Relaxed structures from a DFT study of one V atom on free-standing graphene with a single C vacancy whose 3 rim atoms are replaced by N

They can include metastable forms and reference structures, such as a clean host or a free molecule. Learned potentials proposed many of the starting structures, and made any amorphous part.

A slab (C68N3V, net moment 1 μB), relaxed in r2SCAN+rVV10:
72
Lattice="14.7285 0 0 -7.3642 12.7552 0 0 0 14" pbc="T T F"
C 7.363 0.003 6.214
C 7.363 1.419 6.244
C -2.458 5.671 6.205
C -0.001 5.675 6.2
C 2.456 5.671 6.208
C 4.91 5.668 6.248
C 9.816 5.668 6.246
C -1.231 6.38 6.177
C 1.229 6.379 6.179
C 3.683 6.377 6.217
C 11.042 6.376 6.213
C -3.683 7.792 6.212
C -1.229 7.794 6.156
C 1.227 7.794 6.16
C 3.68 7.792 6.22
C -2.456 8.501 6.182
C -0.001 8.504 6.15
C 2.453 8.5 6.19
C -2.45 9.917 6.207
C -0.001 9.921 6.16
C 2.448 9.917 6.218
C -1.226 10.631 6.182
C 1.223 10.631 6.189
C -1.226 12.048 6.21
C 1.224 12.048 6.215
C 4.915 0.002 6.27
C 9.81 0.002 6.279
C 4.9 1.418 6.302
C 9.826 1.417 6.307
C 6.13 2.127 6.265
C 8.594 2.127 6.268
C 3.677 3.536 6.301
C 6.135 3.543 6.271
C 8.591 3.543 6.271
C 11.049 3.536 6.302
C -1.232 3.563 6.334
C 1.23 3.564 6.333
C 4.907 4.248 6.267
C 9.819 4.248 6.267
C -0.001 4.269 6.288
C 2.459 4.257 6.267
C 7.362 4.252 6.268
C 12.267 4.257 6.266
C 7.363 5.67 6.277
C 6.138 6.381 6.276
C 8.587 6.382 6.274
C 6.14 7.802 6.32
C 8.586 7.802 6.315
C 4.906 8.497 6.288
C 9.819 8.496 6.279
C -4.894 9.907 6.345
C -3.67 10.621 6.297
C 3.666 10.621 6.311
C -3.663 12.039 6.338
C 3.66 2.115 6.369
C 11.065 2.114 6.372
C 7.362 8.527 6.388
C 4.891 9.907 6.358
C 3.661 12.039 6.352
C 2.424 1.401 6.507
C 12.302 1.401 6.511
C -1.208 2.168 6.524
C 1.206 2.167 6.521
C 7.362 9.955 6.526
C -6.091 10.627 6.537
C 6.09 10.627 6.543
C -4.885 12.716 6.528
C 4.882 12.717 6.537
N -0.001 1.569 6.747
N -6.005 11.971 6.755
N 6.005 11.972 6.763
V 0.002 0.006 7.85
